Relaxed point defects in YMoN3 (C2/c)

Each is one defect in a periodic cell, named by the atoms that it adds and removes. Nearby atoms may have rearranged, and its site needn't be the most stable one. Unless it was free, the lattice is the bulk crystal's, which may come from another functional.

One interstitial Mo atom (Mo17N48Y16, charge +5, atomic moments summing to 0.8 μB), loosely relaxed in r2SCAN:
81
Lattice="-10.9265 0 -0.0175 -2.2058 9.3969 5.7953 2.2058 9.3969 -5.7953" pbc="T T T"
N -4.956 9.644 -5.307
N -7.859 8.352 -4.835
N -7.418 11.268 -4.57
Y -3.415 11.281 -4.444
Mo -1.632 8.517 -4.275
Mo -6.52 9.59 -4.321
N -5.515 6.885 -4.225
Y 1.34 10.242 -4.213
N -0.27 11.693 -3.69
N 0.06 8.459 -3.584
N -0.442 4.822 -2.858
N -2.903 9.079 -2.945
N -6.158 9.337 -2.551
N -3.407 5.74 -2.15
N -3.134 11.765 -2.15
N -3.334 15.104 -2.13
N -9.089 10.491 -1.93
N -8.887 6.984 -1.838
Mo -8.001 5.508 -1.708
Mo -7.815 14.915 -1.653
Y -4.755 7.611 -1.557
Y 0.293 2.766 -1.467
Y -4.827 3.914 -1.533
Mo -1.702 5.506 -1.497
Y -4.779 13.198 -1.546
Mo -2.691 10.218 -1.431
Y 0.305 12.204 -1.352
Mo -1.657 14.897 -1.445
N -8.709 16.5 -1.411
Y -10.413 8.611 -1.272
Mo -7.355 10.306 -1.297
N -6.326 5.848 -1.067
N -6.557 2.489 -1.033
N -6.591 11.849 -0.96
N -6.145 15.105 -1.017
N -1.147 7.035 -0.857
N -0.995 10.363 -0.761
N -1.097 16.374 -0.632
N -9.072 4.334 -0.456
N -8.925 14.003 -0.374
N -3.96 9.629 -0.101
N -3.958 0.235 -0.022
N -1.622 13.716 0.05
N -1.55 4.448 0.079
N -7.27 9.475 0.367
Mo -9.104 15.948 0.645
N -4.292 7.02 0.727
N -4.514 3.828 0.781
N -4.542 12.985 0.783
N -9.909 11.668 0.937
N -4.127 16.302 0.855
N -10.147 8.275 1.037
Mo -9.023 3.704 1.282
Y -5.992 5.62 1.317
Mo -9.04 13.148 1.319
Y -5.84 14.822 1.341
Mo -2.821 3.892 1.448
Y -0.742 6.51 1.404
Mo -3.776 8.533 1.443
Y -5.9 11.175 1.41
Mo -2.83 13.077 1.402
Mo -8.411 8.529 1.63
Y -11.524 10.173 1.556
Y -1.26 15.836 1.672
N -7.352 3.684 1.88
N -7.651 7.003 2.037
N -7.364 12.94 1.982
N -2.062 8.311 2.094
N -2.37 11.537 2.115
N -10.131 14.584 2.133
N -10.156 4.844 2.364
N -4.994 9.125 2.855
N -2.567 4.936 3.021
N -8.29 9.355 3.311
N -5.37 11.793 3.734
N -11.238 10.449 3.907
Y -6.879 7.54 4.274
Y -1.844 8.584 4.373
Mo -4.912 10.242 4.391
Mo -9.478 10.315 4.476
N -3.198 10.387 5.056

N in place of one Y atom (Mo16N49Y15, charge +2), loosely relaxed in r2SCAN:
80
Lattice="-10.9265 0 -0.0175 -2.2058 9.3969 5.7953 2.2058 9.3969 -5.7953" pbc="T T T"
N -4.877 9.321 -5.562
N -7.797 8.35 -5.005
Mo -1.435 8.519 -4.523
Y 1.675 10.189 -4.461
Mo -6.098 8.511 -4.311
Y -3.942 11.237 -4.316
N 0.275 8.283 -3.847
N -0.041 11.584 -3.792
N -5.504 6.952 -3.746
N -2.592 9.441 -3.276
N -8.212 13.775 -2.887
N -5.981 9.435 -2.668
N -0.629 13.995 -2.565
N -0.632 4.845 -2.51
N -8.9 10.401 -2.112
N -8.678 7.097 -2.03
N -3.293 11.8 -1.983
N -3.536 15.158 -2.021
N -3.404 5.817 -1.881
Y 0.604 8.638 -1.626
Mo -2.541 10.269 -1.601
Mo -8.102 5.51 -1.49
Y -10.129 12.322 -1.548
Mo -8.053 15.012 -1.459
Y -10.362 2.884 -1.429
Y -4.856 3.839 -1.373
Y -5.07 7.483 -1.447
Mo -7.232 10.165 -1.39
Y -4.995 13.234 -1.405
Mo -1.812 14.954 -1.372
Mo -1.751 5.602 -1.194
N -1.052 16.508 -1.052
N -6.55 2.384 -0.903
N -0.837 10.493 -0.933
N -6.375 5.659 -0.849
N -6.602 11.688 -0.798
N -6.331 15.056 -0.787
N -3.74 9.239 -0.411
N -0.945 7.228 -0.343
N -9.294 4.755 -0.213
N -9.333 14.366 -0.126
N -1.8 4.42 0.112
N -7.257 9.151 0.22
N -1.755 14.174 0.354
N -0.699 7.858 0.77
N -9.641 11.728 0.757
N -9.819 2.285 0.869
N -4.376 6.929 0.887
N -10.382 8.427 0.876
N -4.36 16.365 0.897
N -4.659 3.582 0.958
N -4.629 13.027 0.96
Mo -3.633 8.45 1.225
Y -11.431 10.584 1.397
Mo -9.148 13.3 1.413
Y -11.348 15.915 1.391
Mo -9.271 3.841 1.464
Y -6.098 5.425 1.484
Mo -8.481 8.443 1.51
Y -6.156 11.23 1.495
Y -6.003 14.916 1.506
Mo -2.933 3.735 1.581
N -1.634 8.3 1.642
Mo -2.943 13.325 1.599
N -7.85 6.923 1.991
N -7.527 3.653 2.07
N -2.268 11.766 2.074
N -7.448 13.109 2.091
N -4.763 9.372 2.434
N -10.457 13.937 2.677
N -8.206 9.422 3.06
N -11.11 10.491 3.73
N -10.606 7.248 3.844
N -5.462 11.717 3.765
Mo -4.716 10.175 4.152
Y -12.413 8.516 4.272
Y -7.239 7.477 4.374
Mo -9.406 10.243 4.38
N -3.019 10.399 4.824
N -5.926 9.291 5.362

N in place of one Y atom (Mo16N49Y15, charge +4), loosely relaxed in r2SCAN:
80
Lattice="-10.9265 0 -0.0175 -2.2058 9.3969 5.7953 2.2058 9.3969 -5.7953" pbc="T T T"
N -7.77 8.372 -5.004
Mo -1.458 8.541 -4.478
Y -9.233 10.175 -4.458
Mo -6.057 8.539 -4.375
Y -3.927 11.225 -4.328
N 0.063 11.723 -3.869
N 0.253 8.294 -3.821
N -5.52 7.001 -3.699
N -2.652 9.417 -3.234
N -8.258 13.727 -2.903
N -5.912 9.613 -2.82
N -0.714 4.619 -2.512
N -0.667 13.963 -2.433
N -8.681 7.07 -2.082
N -8.888 10.341 -2.113
N -3.45 5.793 -1.993
N -3.277 11.859 -2.019
N -3.561 15.175 -1.981
Mo -2.565 10.294 -1.578
Y -10.135 2.788 -1.538
Mo -8.105 5.513 -1.476
Y -10.304 8.587 -1.541
Mo -7.165 10.248 -1.487
Y -10.163 12.227 -1.519
Mo -8.128 14.947 -1.469
Y -4.986 3.833 -1.389
Mo -1.831 5.489 -1.398
Y -5.119 7.612 -1.408
Y -5.008 13.266 -1.446
Mo -1.864 14.971 -1.291
N -0.835 10.443 -0.971
N -6.381 5.696 -0.853
N -1.116 16.511 -0.931
N -6.645 2.397 -0.839
N -6.703 11.819 -0.834
N -6.409 15.111 -0.843
N -0.898 6.966 -0.454
N -3.778 9.404 -0.37
N -9.349 4.76 -0.227
N -9.372 14.3 -0.107
N -6.898 9.176 0.058
N -6.998 18.579 0.087
N -1.772 14.174 0.416
N -1.684 4.959 0.466
N -1.093 6.202 0.593
N -9.758 2.256 0.799
N -9.833 8.589 0.754
N -9.741 11.668 0.783
N -4.342 6.956 0.899
N -4.646 13.012 0.882
N -4.397 16.388 0.888
N -4.613 3.64 0.955
Mo -3.734 8.581 1.331
Y -11.432 10.174 1.349
Mo -9.264 3.83 1.414
Mo -8.183 8.571 1.412
Mo -9.221 13.227 1.433
Y -6.082 14.925 1.442
Y -11.311 15.934 1.392
Y -6.058 5.507 1.484
Y -6.135 11.259 1.467
Mo -2.949 13.195 1.525
Mo -2.931 3.859 1.673
N -2.202 11.658 1.928
N -7.542 3.683 2.022
N -7.765 6.952 2.034
N -2.068 8.515 1.995
N -7.507 13.093 2.078
N -4.938 9.461 2.554
N -10.499 13.875 2.744
N -8.057 9.601 3.002
N -10.795 7.136 3.737
N -11.06 10.366 3.668
N -5.406 11.916 3.821
Y -12.524 8.538 4.249
Mo -4.755 10.315 4.221
Mo -9.35 10.231 4.31
Y -7.241 7.569 4.384
N -3.023 10.463 4.823
N -5.946 9.426 5.465

N in place of one Y atom (Mo16N49Y15, charge -2, atomic moments summing to 1.6 μB), loosely relaxed in r2SCAN:
80
Lattice="-10.9265 0 -0.0175 -2.2058 9.3969 5.7953 2.2058 9.3969 -5.7953" pbc="T T T"
N -4.877 9.305 -5.623
N -7.734 8.225 -4.996
Mo -1.482 8.428 -4.484
Mo -6.107 8.517 -4.319
Y -3.976 11.255 -4.315
N 0.798 10.604 -4.185
N 0.238 11.614 -4.092
N -5.49 6.969 -3.715
N 0.071 7.934 -3.73
N -2.619 9.48 -3.288
N -5.976 9.522 -2.714
N -0.613 4.649 -2.513
N -0.62 13.936 -2.49
N -3.511 5.792 -1.984
N -8.603 7.181 -2.026
N -3.289 11.821 -1.995
N -3.513 15.168 -1.99
N -8.901 10.476 -1.863
Y 0.599 8.644 -1.619
Mo -2.545 10.279 -1.599
Y -10.275 2.844 -1.483
Mo -8.094 5.603 -1.461
Mo -8.113 14.972 -1.509
Y -4.91 3.882 -1.408
Y -5.002 7.542 -1.438
Mo -7.189 10.286 -1.392
Y -10.185 12.277 -1.377
Y -4.941 13.286 -1.405
Mo -1.793 5.618 -1.325
Mo -1.8 14.946 -1.325
N -0.815 10.527 -0.987
N -1.062 16.495 -0.957
N -6.606 2.441 -0.865
N -1.079 7.168 -0.905
N -6.393 15.126 -0.894
N -6.368 5.725 -0.827
N -6.604 11.854 -0.821
N -3.701 9.326 -0.372
N -9.355 4.886 -0.189
N -9.312 14.218 -0.16
N -7.004 9.283 0.221
N -1.745 4.805 0.377
N -1.729 14.165 0.375
N -9.691 2.313 0.798
N -10 8.409 0.781
N -4.523 16.352 0.823
N -4.629 3.624 0.93
N -4.331 6.927 0.922
N -9.819 11.712 0.9
N -4.629 13.04 0.928
Mo -3.641 8.504 1.318
Mo -9.202 3.838 1.401
Y -11.364 6.603 1.394
Y -0.557 10.198 1.381
Y -11.388 15.971 1.409
Mo -2.929 3.881 1.55
Y -6.06 5.527 1.492
Mo -8.293 8.555 1.454
Y -6.075 11.262 1.482
Mo -9.208 13.263 1.461
Y -6.084 14.906 1.476
Mo -2.917 13.247 1.587
N -2.184 11.694 1.947
N -7.748 6.977 2.013
N -1.932 8.333 1.99
N -7.468 3.69 2.069
N -7.496 13.054 2.081
N -4.868 9.417 2.485
N -10.496 4.545 2.721
N -10.453 14.012 2.725
N -8.152 9.515 3.081
N -10.886 7.137 3.714
N -11.094 10.448 3.692
N -5.495 11.818 3.795
Mo -4.73 10.257 4.174
Y -7.185 7.55 4.351
Y -12.568 8.658 4.39
Mo -9.393 10.275 4.364
N -3.025 10.513 4.659
N -5.839 9.274 5.427

N in place of one Y atom (Mo16N49Y15, charge -4), loosely relaxed in r2SCAN:
80
Lattice="-10.9265 0 -0.0175 -2.2058 9.3969 5.7953 2.2058 9.3969 -5.7953" pbc="T T T"
N -4.897 9.398 -5.542
N -7.719 8.202 -4.978
Mo -1.43 8.476 -4.437
Mo -6.103 8.524 -4.279
Y -3.83 11.296 -4.343
N -0.085 11.535 -3.879
N 0.031 7.695 -3.759
N -5.429 6.974 -3.743
N 0.003 10.333 -3.68
N -2.637 9.381 -3.149
N -0.527 4.675 -2.609
N -6.04 9.438 -2.634
N -0.576 14.065 -2.561
N -3.463 5.768 -2.014
N -8.639 7.2 -2.026
N -3.263 11.849 -2.033
N -3.485 15.183 -2.024
Y 0.558 8.754 -1.773
N -8.901 10.584 -1.798
Mo -8.091 14.981 -1.554
Mo -8.055 5.632 -1.506
Y -4.9 7.543 -1.465
Mo -2.606 10.291 -1.532
Y -4.91 13.315 -1.458
Y 0.531 2.848 -1.435
Y -4.874 3.897 -1.447
Mo -1.718 5.604 -1.368
Y -10.389 12.297 -1.4
Mo -1.753 14.956 -1.379
Mo -7.202 10.314 -1.336
N -6.578 2.469 -0.911
N -6.329 5.777 -0.866
N -1.017 7.15 -0.89
N -0.896 10.504 -0.877
N -6.371 15.136 -0.933
N -1.046 16.5 -0.925
N -6.517 11.868 -0.838
N -9.297 4.849 -0.259
N -3.801 9.405 -0.291
N -9.294 14.183 -0.233
N -1.622 4.675 0.244
N -7.043 9.375 0.308
N -1.615 14.047 0.288
N -9.726 2.327 0.808
N -10.007 8.41 0.783
N -4.606 16.491 0.798
N -4.614 3.651 0.865
N -4.3 6.932 0.886
N -9.83 11.703 0.914
N -4.562 13.088 0.875
Mo -9.162 3.85 1.353
Y -11.38 6.591 1.365
Mo -3.658 8.507 1.355
Y -0.541 10.18 1.424
Y -5.956 11.277 1.444
Mo -9.153 13.247 1.397
Y -6.023 14.919 1.446
Y -11.349 15.899 1.37
Mo -2.876 3.833 1.508
Y -6.016 5.521 1.453
Mo -8.321 8.557 1.487
Mo -2.837 13.227 1.529
N -7.424 3.664 2.018
N -7.723 6.972 1.975
N -1.939 8.336 2.004
N -2.209 11.641 1.974
N -7.435 13.033 2.014
N -4.893 9.354 2.548
N -10.431 4.627 2.638
N -10.346 14.069 2.663
N -8.222 9.451 3.153
N -10.893 7.153 3.718
N -11.131 10.476 3.75
N -5.454 11.835 3.753
Mo -4.748 10.264 4.209
Y -7.134 7.573 4.344
Y -12.572 8.658 4.423
Mo -9.424 10.298 4.407
N -3.052 10.475 4.74
N -5.873 9.342 5.448

N in place of one Y atom (Mo16N49Y15, charge +3, atomic moments summing to 0.6 μB), loosely relaxed in r2SCAN:
80
Lattice="-10.9265 0 -0.0175 -2.2058 9.3969 5.7953 2.2058 9.3969 -5.7953" pbc="T T T"
N -4.879 9.296 -5.586
N -7.8 8.347 -5.016
Mo -1.435 8.513 -4.521
Y 1.669 10.192 -4.447
Mo -6.102 8.515 -4.316
Y -3.921 11.217 -4.32
N 0.277 8.282 -3.844
N -0.053 11.579 -3.789
N -5.506 6.958 -3.748
N -2.598 9.419 -3.265
N -8.262 13.812 -2.895
N -5.989 9.453 -2.681
N -0.622 13.997 -2.57
N -0.627 4.852 -2.512
N -8.913 10.413 -2.107
N -8.669 7.093 -2.026
N -3.284 11.792 -1.998
N -3.531 15.153 -2.026
N -3.403 5.82 -1.878
Y 0.605 8.634 -1.62
Mo -2.543 10.26 -1.599
Mo -8.087 5.512 -1.495
Y -10.203 12.293 -1.524
Y -10.378 2.881 -1.438
Y -4.854 3.834 -1.37
Y -5.071 7.501 -1.444
Mo -7.236 10.194 -1.402
Y -4.944 13.231 -1.382
Mo -8.058 14.98 -1.42
Mo -1.805 14.955 -1.379
Mo -1.75 5.604 -1.192
N -1.056 16.509 -1.049
N -6.553 2.381 -0.892
N -6.368 5.663 -0.855
N -0.84 10.479 -0.924
N -6.615 11.731 -0.825
N -6.34 15.057 -0.797
N -3.747 9.253 -0.401
N -0.942 7.224 -0.335
N -9.296 4.75 -0.207
N -9.34 14.35 -0.119
N -1.797 4.416 0.111
N -7.245 9.179 0.209
N -1.75 14.16 0.341
N -0.695 7.852 0.778
N -9.643 11.713 0.776
N -9.797 2.278 0.867
N -4.373 6.932 0.883
N -10.376 8.42 0.885
N -4.353 16.36 0.879
N -4.66 3.582 0.959
N -4.625 13.036 0.955
Mo -3.632 8.45 1.23
Mo -9.242 3.834 1.433
Y -11.437 10.569 1.411
Mo -9.143 13.283 1.426
Y -11.354 15.913 1.384
Y -6.083 5.435 1.481
Mo -8.469 8.456 1.497
Y -6.149 11.233 1.485
Y -5.992 14.923 1.527
Mo -2.933 3.733 1.576
Mo -2.936 13.328 1.601
N -1.631 8.291 1.651
N -7.84 6.934 1.979
N -7.531 3.646 2.066
N -2.271 11.767 2.077
N -7.442 13.108 2.091
N -4.762 9.364 2.448
N -10.45 13.935 2.682
N -8.201 9.429 3.052
N -11.113 10.491 3.736
N -10.634 7.217 3.819
N -5.459 11.72 3.757
Mo -4.721 10.181 4.158
Y -12.453 8.552 4.285
Y -7.212 7.489 4.36
Mo -9.405 10.245 4.372
N -3.022 10.401 4.836
N -5.933 9.302 5.371

N in place of one Y atom (Mo16N49Y15, charge +1, atomic moments summing to 0.8 μB), loosely relaxed in r2SCAN:
80
Lattice="-10.9265 0 -0.0175 -2.2058 9.3969 5.7953 2.2058 9.3969 -5.7953" pbc="T T T"
N -4.883 9.334 -5.558
N -7.808 8.352 -5.006
Mo -1.444 8.521 -4.514
Y 1.677 10.191 -4.447
Mo -6.107 8.511 -4.314
Y -3.935 11.25 -4.322
N -5.51 6.947 -3.767
N 0.266 8.286 -3.833
N -0.041 11.584 -3.795
N -2.612 9.432 -3.269
N -8.196 13.777 -2.892
N -5.995 9.43 -2.672
N -0.62 14.003 -2.559
N -0.603 4.855 -2.529
N -8.911 10.391 -2.101
N -8.69 7.099 -2.025
N -3.292 11.805 -1.993
N -3.532 15.167 -2.021
N -3.397 5.842 -1.922
Y 0.576 8.629 -1.594
Mo -2.557 10.272 -1.595
Mo -8.089 5.52 -1.487
Y -5.032 7.492 -1.464
Y -10.14 12.31 -1.542
Mo -8.054 15.009 -1.461
Y -10.353 2.882 -1.438
Y -4.809 3.865 -1.36
Mo -7.239 10.164 -1.383
Y -4.995 13.236 -1.413
Mo -1.809 14.954 -1.369
Mo -1.733 5.612 -1.191
N -1.058 16.505 -1.026
N -6.528 2.386 -0.922
N -6.359 5.673 -0.854
N -0.845 10.504 -0.936
N -6.599 11.693 -0.798
N -6.331 15.052 -0.792
N -0.976 7.188 -0.363
N -3.787 9.296 -0.41
N -9.284 4.749 -0.221
N -9.328 14.35 -0.128
N -1.841 4.406 0.101
N -7.267 9.169 0.222
N -1.744 14.159 0.348
N -0.687 7.769 0.809
N -9.662 11.727 0.763
N -9.805 2.278 0.871
N -4.34 6.936 0.861
N -10.359 8.404 0.876
N -4.362 16.369 0.893
N -4.658 3.583 0.963
N -4.626 13.024 0.957
Mo -3.616 8.469 1.225
Y -11.448 10.536 1.386
Mo -9.143 13.292 1.416
Y -11.362 15.917 1.395
Mo -9.262 3.843 1.457
Y -6.075 5.449 1.479
Mo -8.502 8.427 1.509
Y -6.147 11.218 1.488
Y -5.998 14.914 1.512
Mo -2.926 3.741 1.581
N -1.674 8.35 1.614
Mo -2.937 13.318 1.603
N -7.847 6.906 1.989
N -7.516 3.659 2.061
N -2.259 11.763 2.081
N -7.443 13.102 2.09
N -4.761 9.36 2.461
N -10.448 13.953 2.679
N -8.218 9.407 3.07
N -11.115 10.488 3.731
N -5.458 11.716 3.758
N -10.619 7.251 3.869
Mo -4.716 10.18 4.163
Y -12.435 8.512 4.26
Y -7.239 7.478 4.376
Mo -9.406 10.245 4.376
N -3.016 10.405 4.835
N -5.935 9.303 5.374

N in place of one Y atom (Mo16N49Y15, charge -1, atomic moments summing to 0.8 μB), loosely relaxed in r2SCAN:
80
Lattice="-10.9265 0 -0.0175 -2.2058 9.3969 5.7953 2.2058 9.3969 -5.7953" pbc="T T T"
N -4.889 9.284 -5.631
N -7.744 8.21 -5
Mo -1.492 8.451 -4.485
Mo -6.118 8.503 -4.325
Y -4.06 11.208 -4.267
N 0.969 10.587 -4.223
N 0.276 11.488 -4.177
N -5.502 6.963 -3.701
N 0.103 8.05 -3.748
N -2.646 9.474 -3.283
N -5.971 9.548 -2.741
N -0.622 4.665 -2.51
N -0.606 13.914 -2.528
N -3.508 5.798 -1.984
N -8.606 7.183 -2.024
N -3.297 11.826 -1.994
N -3.505 15.166 -1.994
N -8.911 10.48 -1.875
Y 0.6 8.647 -1.594
Mo -2.553 10.283 -1.599
Y -10.249 2.845 -1.489
Mo -8.1 5.607 -1.452
Mo -8.116 14.967 -1.496
Y -4.923 3.88 -1.43
Y -5.007 7.553 -1.431
Mo -7.192 10.293 -1.408
Y -4.945 13.293 -1.402
Mo -1.801 5.613 -1.332
Y -10.184 12.266 -1.34
Mo -1.792 14.932 -1.338
N -0.823 10.528 -0.984
N -1.056 16.475 -0.97
N -1.1 7.163 -0.917
N -6.394 15.135 -0.891
N -6.588 2.422 -0.818
N -6.369 5.716 -0.824
N -6.615 11.858 -0.829
N -3.707 9.337 -0.365
N -9.369 4.895 -0.179
N -9.317 14.218 -0.146
N -7.012 9.286 0.204
N -1.761 4.812 0.419
N -1.734 14.156 0.365
N -9.698 2.319 0.801
N -10.002 8.411 0.792
N -4.484 16.345 0.831
N -4.339 6.926 0.914
N -9.819 11.722 0.913
N -4.634 13.042 0.927
N -4.568 3.601 0.951
Mo -3.646 8.501 1.318
Mo -9.212 3.849 1.41
Y -11.361 6.611 1.413
Y -0.56 10.201 1.385
Y -11.41 15.981 1.412
Mo -2.911 3.849 1.527
Y -6.078 5.543 1.495
Mo -8.29 8.56 1.453
Y -6.081 11.26 1.476
Mo -9.211 13.274 1.481
Y -6.083 14.922 1.468
Mo -2.924 13.248 1.583
N -7.744 6.982 2.016
N -1.936 8.332 1.989
N -2.192 11.702 1.951
N -7.474 3.702 2.069
N -7.494 13.062 2.086
N -4.876 9.414 2.486
N -10.508 4.537 2.73
N -10.468 14.007 2.743
N -8.144 9.523 3.076
N -10.891 7.127 3.719
N -11.083 10.45 3.692
N -5.49 11.832 3.792
Mo -4.733 10.266 4.164
Y -7.172 7.553 4.347
Y -12.568 8.658 4.388
Mo -9.384 10.271 4.366
N -3.024 10.518 4.642
N -5.85 9.295 5.432

N in place of one Y atom (Mo16N49Y15, charge -3, atomic moments summing to 0.8 μB), loosely relaxed in r2SCAN:
80
Lattice="-10.9265 0 -0.0175 -2.2058 9.3969 5.7953 2.2058 9.3969 -5.7953" pbc="T T T"
N -4.887 9.368 -5.567
N -7.725 8.21 -4.98
Mo -1.447 8.433 -4.456
Mo -6.103 8.518 -4.293
Y -3.889 11.265 -4.321
N 0 11.578 -3.913
N -5.448 6.967 -3.734
N 0.045 7.734 -3.749
N 0.054 10.4 -3.699
N -2.614 9.394 -3.187
N -6.013 9.468 -2.666
N -0.548 4.681 -2.584
N -0.581 14.065 -2.557
N -3.467 5.777 -2.014
N -8.623 7.197 -2.015
N -3.266 11.834 -2.029
N -3.494 15.182 -2.022
N -8.899 10.574 -1.829
Y 0.573 8.733 -1.73
Y -10.362 2.843 -1.45
Mo -8.062 5.622 -1.491
Y -4.932 7.541 -1.459
Mo -2.588 10.28 -1.548
Mo -8.097 14.98 -1.542
Y -4.881 3.891 -1.45
Mo -1.731 5.62 -1.37
Mo -7.198 10.315 -1.363
Y -10.358 12.312 -1.388
Y -4.908 13.308 -1.447
Mo -1.764 14.96 -1.375
N -6.568 2.451 -0.88
N -6.332 5.752 -0.855
N -1.049 7.172 -0.912
N -0.882 10.513 -0.896
N -6.376 15.131 -0.93
N -1.052 16.502 -0.926
N -6.533 11.867 -0.838
N -3.778 9.385 -0.31
N -9.311 4.852 -0.241
N -9.298 14.192 -0.211
N -1.636 4.737 0.286
N -7.034 9.354 0.274
N -1.638 14.062 0.299
N -9.725 2.322 0.816
N -10.007 8.415 0.765
N -4.573 16.427 0.791
N -4.587 3.64 0.901
N -4.303 6.923 0.891
N -9.831 11.709 0.905
N -4.574 13.072 0.887
Mo -3.653 8.499 1.347
Mo -9.175 3.847 1.369
Y -11.369 6.604 1.373
Y -0.544 10.188 1.417
Y -5.978 11.266 1.448
Mo -9.164 13.25 1.415
Y -6.049 14.907 1.443
Y -11.352 15.907 1.379
Mo -2.877 3.875 1.486
Y -6.033 5.528 1.464
Mo -8.315 8.561 1.464
Mo -2.853 13.233 1.539
N -7.433 3.668 2.029
N -7.732 6.976 1.972
N -1.935 8.336 2
N -2.204 11.659 1.977
N -7.446 13.03 2.031
N -4.881 9.362 2.539
N -10.452 4.614 2.656
N -10.369 14.055 2.681
N -8.209 9.467 3.125
N -10.888 7.152 3.715
N -11.119 10.473 3.74
N -5.461 11.826 3.768
Mo -4.742 10.257 4.208
Y -7.15 7.565 4.333
Y -12.572 8.656 4.417
Mo -9.411 10.29 4.394
N -3.046 10.483 4.734
N -5.865 9.313 5.446

N in place of one Mo atom (Mo15N49Y16, charge +1, atomic moments summing to 1.4 μB), loosely relaxed in r2SCAN:
80
Lattice="-10.9265 0 -0.0175 -2.2058 9.3969 5.7953 2.2058 9.3969 -5.7953" pbc="T T T"
N -4.855 9.312 -5.598
N -7.807 8.403 -4.947
Mo -1.418 8.533 -4.48
Y -9.194 10.275 -4.364
Y -3.763 11.196 -4.43
Mo -6.085 8.54 -4.311
N -5.498 6.971 -3.782
N 0.311 8.372 -3.839
N 0.006 11.676 -3.808
N -2.626 9.377 -3.22
N -8.595 13.899 -2.78
N -5.97 9.484 -2.687
N -0.579 4.7 -2.598
N -0.6 14.116 -2.571
N -8.912 10.422 -2.06
N -3.343 11.822 -2.14
N -3.49 5.774 -1.999
N -3.542 15.12 -2.013
N -8.786 6.979 -1.926
Y 0.597 2.83 -1.579
Mo -2.586 10.306 -1.592
Y -4.931 7.557 -1.45
Y 0.542 8.6 -1.496
Y -10.23 12.33 -1.483
Y -5.005 13.248 -1.472
Y -4.888 3.89 -1.434
Mo -8.071 5.461 -1.405
Mo -7.205 10.248 -1.402
Mo -8.192 15.01 -1.353
Mo -1.775 5.574 -1.338
Mo -1.813 14.979 -1.339
N -6.575 2.407 -0.931
N -6.352 5.73 -0.89
N -1.093 7.123 -0.887
N -0.881 10.525 -0.947
N -6.636 11.817 -0.856
N -6.398 15.093 -0.89
N -1.152 16.546 -0.911
N -3.76 9.422 -0.33
N -9.148 4.52 0.011
N -9.429 14.392 0.007
N -7.062 9.288 0.208
N -1.667 4.712 0.327
N -1.678 14.123 0.33
N -10.033 8.363 0.831
N -9.756 11.7 0.812
N -4.609 13.044 0.832
N -9.519 2.534 0.906
N -8.74 3.561 0.912
N -4.597 3.652 0.896
N -4.374 6.996 0.87
N -4.315 16.375 0.864
Mo -3.659 8.543 1.329
Y -0.53 10.224 1.378
Y -11.365 15.919 1.442
Y -5.999 5.547 1.464
Y -11.389 6.525 1.455
Mo -8.315 8.517 1.473
Y -6.049 11.26 1.451
Mo -9.197 13.234 1.471
Mo -2.901 13.248 1.52
Y -6.001 14.918 1.47
Mo -2.877 3.84 1.558
N -7.677 3.614 1.678
N -7.724 6.951 2.004
N -1.947 8.318 1.968
N -2.212 11.687 1.967
N -7.452 13.068 2.039
N -4.826 9.425 2.596
N -10.445 13.877 2.792
N -8.176 9.462 3.098
N -10.89 7.162 3.746
N -11.134 10.439 3.709
N -5.41 11.848 3.782
Y -7.175 7.523 4.339
Y -1.661 8.591 4.308
Mo -4.74 10.3 4.253
Mo -9.416 10.249 4.356
N -3.011 10.514 4.934
N -5.983 9.443 5.471

N in place of one Mo atom (Mo15N49Y16, charge +3), loosely relaxed in r2SCAN:
80
Lattice="-10.9265 0 -0.0175 -2.2058 9.3969 5.7953 2.2058 9.3969 -5.7953" pbc="T T T"
N -5.015 9.448 -5.474
N -7.892 8.32 -4.833
Y -3.65 11.158 -4.444
Mo -1.534 8.514 -4.348
Mo -6.161 8.516 -4.211
Y 1.554 10.099 -4.232
N -5.45 6.97 -3.779
N -0.074 11.657 -3.778
N 0.197 8.37 -3.7
N -2.796 9.199 -3.053
N -0.485 4.802 -2.769
N -0.428 14.231 -2.761
N -6.085 9.389 -2.561
N -3.282 11.772 -2.153
N -3.427 15.126 -2.082
N -3.448 5.721 -2.045
N -8.984 10.481 -2.004
N -8.827 6.951 -1.859
Y 0.137 2.706 -1.611
Mo -7.959 5.46 -1.642
Mo -7.913 14.895 -1.597
Y -4.858 3.846 -1.49
Y -4.82 7.557 -1.471
Mo -2.677 10.245 -1.482
Mo -1.7 14.958 -1.468
Mo -1.727 5.553 -1.448
Y 0.415 12.213 -1.435
Y -4.81 13.281 -1.404
Y 0.513 8.584 -1.348
Mo -7.266 10.298 -1.322
N -6.297 5.749 -0.955
N -6.608 2.471 -0.893
N -1.163 7.108 -0.855
N -6.541 11.85 -0.922
N -6.278 15.207 -0.9
N -0.964 10.423 -0.841
N -1.15 16.498 -0.838
N -9.149 4.156 -0.556
N -9.102 13.95 -0.463
N -3.893 9.527 -0.158
N -1.575 4.545 0.142
N -1.584 13.925 0.11
N -7.198 9.451 0.344
N -9.535 3.511 0.378
N -4.568 13.094 0.846
N -4.584 3.679 0.865
N -4.308 6.974 0.866
N -10.122 8.324 0.936
N -9.823 11.651 0.907
N -4.25 16.35 0.856
Mo -9.053 13.184 1.262
Mo -2.837 3.826 1.45
Y -5.991 5.571 1.398
Y -0.708 6.571 1.446
Y -5.912 11.231 1.43
Mo -2.84 13.237 1.407
Y -5.989 14.929 1.441
Mo -3.754 8.534 1.454
Y -0.589 10.207 1.511
Y -0.687 15.914 1.477
Mo -8.397 8.547 1.573
N -8.946 4.051 1.85
N -7.665 7.006 2.002
N -2.35 11.633 1.962
N -7.365 12.986 1.981
N -7.75 3.814 2.081
N -2.037 8.356 2.089
N -9.933 4.648 2.391
N -10.22 14.206 2.414
N -5.009 9.237 2.768
N -8.321 9.405 3.24
N -10.908 6.991 3.732
N -11.269 10.492 3.844
N -5.28 11.822 3.803
Y -7.026 7.581 4.298
Y -12.556 8.509 4.413
Mo -4.851 10.219 4.375
Mo -9.526 10.314 4.454
N -3.129 10.31 5.055
N -6.149 9.568 5.671
